Relaxed surfaces of SiC (P63mc)

Miller indices refer to the conventional cell with roughly a = 3.1 Å, c = 15.1 Å. A slab's termination, or an adsorbate's site, needn't be the most stable one. Unless it was free, the lattice is the bulk crystal's, which may come from another functional.

A (10-12) slab (60 C and 60 Si atoms), relaxed in r2SCAN with the first 48 atoms held:
120
Lattice="6.157 0 0 0 16.0193 0 0 0 26.0815" pbc="T T F"
Si 1.539 0.301 10.841
Si 4.618 0.301 10.841
C 0 3.558 11.049
C 3.078 3.558 11.049
C 1.539 11.567 11.049
C 4.618 11.567 11.049
C 1.539 6.235 11.051
C 4.618 6.235 11.051
C 0 8.902 11.05
C 3.078 8.902 11.05
Si 0 5.343 11.679
Si 3.078 5.343 11.679
Si 1.539 8.015 11.679
Si 4.618 8.015 11.679
Si 0 10.682 11.679
Si 3.078 10.682 11.679
Si 1.539 13.353 11.679
Si 4.618 13.353 11.679
C 0 0.596 11.888
C 3.078 0.596 11.888
Si 0 2.377 12.517
Si 3.078 2.377 12.517
C 0 13.653 12.727
C 3.078 13.653 12.727
Si 0 15.433 13.355
Si 3.078 15.433 13.355
C 1.539 2.67 13.563
C 4.618 2.67 13.563
C 0 5.347 13.565
C 3.078 5.347 13.565
C 1.539 8.014 13.564
C 4.618 8.014 13.564
C 0 10.68 13.563
C 3.078 10.68 13.563
Si 1.539 4.456 14.193
Si 4.618 4.456 14.193
Si 0 7.128 14.193
Si 3.078 7.128 14.193
Si 1.539 9.795 14.193
Si 4.618 9.795 14.193
Si 0 12.466 14.193
Si 3.078 12.466 14.193
C 1.539 15.728 14.402
C 4.618 15.728 14.402
Si 1.539 1.489 15.031
Si 4.618 1.489 15.031
C 1.539 12.765 15.241
C 4.618 12.765 15.241
C 3.921 2.514 7.089
C 5.314 2.514 7.089
Si 3.176 4.175 7.612
Si 6.059 4.175 7.612
C 0.859 15.524 7.901
C 2.22 15.524 7.901
Si 0.013 1.206 8.264
Si 3.065 1.206 8.264
C 1.539 4.421 8.449
C 3.079 7.075 8.582
C 6.156 7.075 8.582
C 4.618 4.561 8.667
C 4.618 9.772 8.722
C 0.012 12.455 8.69
C 3.066 12.455 8.69
C 1.539 9.771 8.763
Si 3.082 8.844 9.036
Si 6.154 8.844 9.036
Si 1.539 6.273 9.086
Si 1.539 11.57 9.125
Si 4.618 11.578 9.059
Si 0.07 14.195 9.142
Si 3.009 14.195 9.142
Si 4.618 6.329 9.166
C 1.539 1.616 9.339
C 4.618 1.406 9.371
Si 4.618 3.231 10.027
Si 1.539 3.304 10.02
C 4.618 14.586 10.122
C 1.539 14.546 10.287
Si 1.539 14.549 15.864
Si 4.618 14.541 15.883
C 0.001 1.779 16.061
C 3.077 1.779 16.061
C 1.539 4.465 16.111
C 4.618 4.462 16.125
C 3.087 7.127 16.097
C 6.149 7.127 16.097
C 1.539 9.791 16.083
C 4.618 9.81 16.088
Si 0.003 3.542 16.706
Si 3.076 3.542 16.706
Si 1.539 6.249 16.702
Si 4.618 6.233 16.746
Si 3.085 8.924 16.671
Si 6.15 8.924 16.671
Si 1.539 11.584 16.707
Si 4.618 11.611 16.713
C 0.003 14.837 16.916
C 3.076 14.837 16.916
Si 0.001 0.58 17.587
Si 3.077 0.58 17.587
C 0.001 11.869 17.742
C 3.077 11.869 17.742
Si 0.212 13.65 18.369
Si 2.866 13.65 18.369
C 1.539 0.964 18.489
C 4.618 0.992 18.474
C 1.539 6.281 18.614
C 3.088 8.959 18.632
C 6.147 8.959 18.632
C 0.009 3.604 18.678
C 3.069 3.604 18.678
C 4.618 6.22 18.758
Si 4.618 8.016 18.885
Si 1.539 8.053 18.855
Si 1.539 2.615 18.966
Si 4.618 2.64 18.968
Si 3.171 10.809 19.322
Si 6.064 10.809 19.322
Si 0.065 5.352 19.401
Si 3.013 5.352 19.401

A (11-24) slab (48 C and 48 Si atoms), relaxed in r2SCAN with the first 36 atoms held:
96
Lattice="5.3321 0 0 0 16.3124 0 0 0 24.8867" pbc="T T F"
C 3.555 0.586 10.424
C 1.777 8.742 10.424
Si 2.666 5.247 10.661
Si 2.666 13.404 10.661
C 0.889 5.832 10.9
C 4.443 13.988 10.9
Si 3.555 2.334 11.136
Si 1.777 10.49 11.136
C 0 2.913 11.372
C 0 11.069 11.372
Si 0.889 7.58 11.612
Si 4.443 15.737 11.612
C 0.889 0.005 11.849
C 4.443 8.161 11.849
Si 0 4.666 12.087
Si 0 12.823 12.087
C 3.555 5.251 12.325
C 1.777 13.407 12.325
Si 0.889 1.753 12.562
Si 4.443 9.909 12.562
C 2.666 2.332 12.797
C 2.666 10.488 12.797
Si 3.555 6.999 13.038
Si 1.777 15.156 13.038
C 1.777 7.58 13.274
C 3.555 15.736 13.274
Si 2.666 4.085 13.512
Si 2.666 12.242 13.512
C 0.889 4.67 13.751
C 4.443 12.826 13.751
Si 3.555 1.172 13.987
Si 1.777 9.328 13.987
C 0 1.751 14.223
C 0 9.907 14.223
Si 0.889 6.418 14.463
Si 4.443 14.575 14.463
Si 1.155 3.798 7.144
C 2.671 4.694 7.144
Si 4.177 11.954 7.144
C 2.661 12.85 7.144
Si 1.794 1.591 7.477
Si 3.538 9.748 7.477
C 3.533 1.737 7.637
C 1.799 9.893 7.637
Si 2.453 6.235 7.981
C 0.881 7.022 8.044
Si 2.88 14.391 7.981
C 4.451 15.178 8.044
Si 3.599 3.483 8.201
Si 1.733 11.639 8.201
C 5.323 4.101 8.524
C 0.009 12.257 8.524
Si 4.42 0.548 8.709
Si 0.912 8.704 8.709
C 0.853 1.143 9.015
C 4.479 9.299 9.015
Si 0.009 5.882 9.169
Si 5.323 14.038 9.169
C 3.566 6.43 9.457
C 1.766 14.586 9.457
Si 0.911 2.922 9.739
Si 4.421 11.078 9.739
C 2.694 3.504 9.949
C 2.638 11.66 9.949
Si 1.794 0.006 10.177
Si 3.538 8.163 10.177
C 4.431 6.995 14.778
C 0.901 15.152 14.778
Si 0.006 3.511 14.918
Si 5.326 11.667 14.918
C 3.56 4.097 15.087
C 1.773 12.254 15.087
Si 0.895 0.597 15.488
Si 4.438 8.753 15.488
C 2.679 1.19 15.718
C 2.653 9.346 15.718
Si 3.554 5.763 15.962
Si 1.779 13.919 15.962
C 1.758 6.426 16.214
C 3.574 14.583 16.214
Si 2.804 2.996 16.381
Si 2.528 11.152 16.381
Si 3.758 0.036 16.622
C 1.071 3.479 16.588
Si 1.574 8.192 16.622
C 4.261 11.635 16.588
C 5.311 0.694 17.126
Si 0.704 5.179 17.104
C 0.021 8.85 17.126
Si 4.628 13.336 17.104
Si 5.238 2.438 17.507
C 4.297 5.023 17.505
Si 0.095 10.594 17.507
C 1.035 13.179 17.505
C 3.9 3.608 17.758
C 1.432 11.765 17.758

A (20-23) slab (48 C and 48 Si atoms), relaxed in r2SCAN with the first 42 atoms held:
96
Lattice="3.0785 0 0 1.5392 31.2524 0 0 0 24.6205" pbc="T T F"
C 1.539 6.771 10.243
C 3.078 17.185 10.243
Si 1.539 13.916 10.297
Si 1.539 0.839 10.512
C 3.078 4.102 10.456
Si 3.078 11.254 10.511
Si 1.539 8.596 10.727
Si 3.078 19.01 10.726
Si 3.078 5.933 10.941
C 3.078 27.371 11.101
C 3.078 14.299 11.317
C 1.539 24.714 11.317
C 3.078 1.218 11.531
C 3.078 22.056 11.532
Si 3.078 29.201 11.585
C 1.539 19.387 11.745
Si 3.078 16.124 11.8
Si 1.539 26.539 11.8
Si 3.078 3.043 12.015
Si 3.078 23.881 12.015
Si 1.539 21.218 12.23
C 3.078 11.404 12.389
C 1.539 8.747 12.605
C 1.539 29.584 12.606
C 3.078 6.088 12.821
C 1.539 16.503 12.82
Si 3.078 13.234 12.874
C 1.539 3.42 13.034
Si 3.078 0.157 13.089
Si 1.539 10.572 13.088
Si 3.078 7.913 13.304
Si 1.539 18.328 13.303
Si 1.539 5.25 13.518
C 1.539 26.689 13.678
C 1.539 13.617 13.895
C 3.078 24.032 13.894
C 1.539 0.536 14.109
C 1.539 21.373 14.109
Si 1.539 28.519 14.163
C 3.078 18.705 14.322
Si 1.539 15.442 14.378
Si 3.078 25.857 14.377
Si 3.078 3.828 7.246
C 3.078 12.758 7.38
C 1.539 10.078 7.705
C 1.539 17.914 7.688
C 1.539 4.687 7.836
C 3.078 7.381 7.75
Si 3.078 1.413 7.942
Si 1.539 11.919 7.874
Si 3.078 14.4 7.906
Si 3.078 9.175 8.089
Si 1.539 6.583 8.253
Si 1.539 19.526 8.37
C 1.539 28.17 8.626
C 1.539 15.03 8.708
C 3.078 25.487 8.947
C 1.539 1.898 8.994
C 1.539 22.788 9.046
C 3.078 20.158 9.141
Si 3.078 27.322 9.087
Si 1.539 29.877 9.056
Si 1.539 16.851 9.171
Si 1.539 24.579 9.353
Si 1.539 3.679 9.497
Si 3.078 22.006 9.584
C 1.539 12.082 9.851
C 3.078 30.32 10.023
C 3.078 9.43 10.076
Si 1.539 2.351 14.64
Si 1.539 23.2 14.586
Si 3.078 20.52 14.791
C 1.539 10.745 15.011
C 3.078 28.875 15.057
C 3.078 8.084 15.257
Si 3.078 9.885 15.409
C 3.078 15.845 15.397
C 3.078 2.803 15.515
C 1.539 5.452 15.484
Si 1.539 12.608 15.529
Si 3.078 30.667 15.681
Si 3.078 4.496 15.836
Si 3.078 17.643 15.94
Si 1.539 7.263 16.045
C 3.078 12.976 16.386
C 1.539 23.461 16.509
C 3.078 26.213 16.486
Si 1.539 25.267 16.723
C 1.539 30.317 16.696
C 1.539 18.154 16.786
C 3.078 20.8 16.756
Si 3.078 28.156 16.768
Si 3.078 14.703 16.944
Si 1.539 19.842 17.129
Si 3.078 22.617 17.304
C 1.539 29.051 17.267
